Relaxed structures from a DFT study of the recoil ejection of F from the surface of initially bare W(110), then modified (added F: 10.6 per nm²)

They can include metastable forms, forms that only their symmetry keeps from distorting, and reference structures, such as a clean host or a free molecule. Many lattices were held, and may come from another functional. Learned potentials proposed many of the starting structures, and made any amorphous part.

A slab (9 F and 60 W atoms), relaxed in r2SCAN with the first 24 atoms held:
69
Lattice="10.4849 0 0 -3.8127 8.0879 0 0 0 24.6" pbc="T T F"
W 1.43 0.674 2
W 6.672 0.674 2
W -0.953 2.022 2
W 4.289 2.022 2
W 1.906 3.37 2
W 7.149 3.37 2
W -0.477 4.718 2
W 4.766 4.718 2
W -2.86 6.066 2
W 2.383 6.066 2
W 0 7.414 2
W 5.242 7.414 2
W 0 0 4.235
W 5.242 0 4.235
W 2.86 1.348 4.235
W 8.102 1.348 4.235
W 0.477 2.696 4.235
W 5.719 2.696 4.235
W -1.906 4.044 4.235
W 3.336 4.044 4.235
W 0.953 5.392 4.235
W 6.196 5.392 4.235
W -1.43 6.74 4.235
W 3.813 6.74 4.235
W 1.426 0.674 6.485
W 6.676 0.674 6.485
W -0.954 2.027 6.467
W 4.291 2.017 6.467
W 1.911 3.37 6.485
W 7.145 3.37 6.485
W -0.475 4.713 6.467
W 4.765 4.723 6.467
W -2.855 6.066 6.485
W 2.379 6.066 6.485
W -0.001 7.419 6.467
W 5.244 7.409 6.467
W -0.004 0.035 8.705
W 5.211 0.009 8.726
W 2.891 1.338 8.726
W 8.107 1.313 8.706
W 0.446 2.705 8.726
W 5.715 2.731 8.705
W -1.875 4.034 8.726
W 3.341 4.009 8.706
W 0.949 5.427 8.705
W 6.165 5.401 8.726
W -1.425 6.705 8.706
W 3.844 6.73 8.726
W 1.483 0.601 10.785
W 6.619 0.749 10.784
W 7.202 3.297 10.785
W 1.853 3.445 10.784
W 2.436 5.993 10.785
W 7.572 6.141 10.784
W 4.423 1.976 11.023
W 9.401 2.064 11.022
W -0.342 4.672 11.023
W 4.635 4.76 11.022
W 5.377 7.368 11.023
W -0.131 7.456 11.022
F 1.681 2.022 12.345
F 7.4 4.718 12.345
F 2.633 7.414 12.345
F 4.054 0.671 12.623
F 9.293 0.673 12.586
F -0.711 3.366 12.623
F 4.527 3.369 12.586
F -0.239 6.065 12.586
F 5.008 6.062 12.623
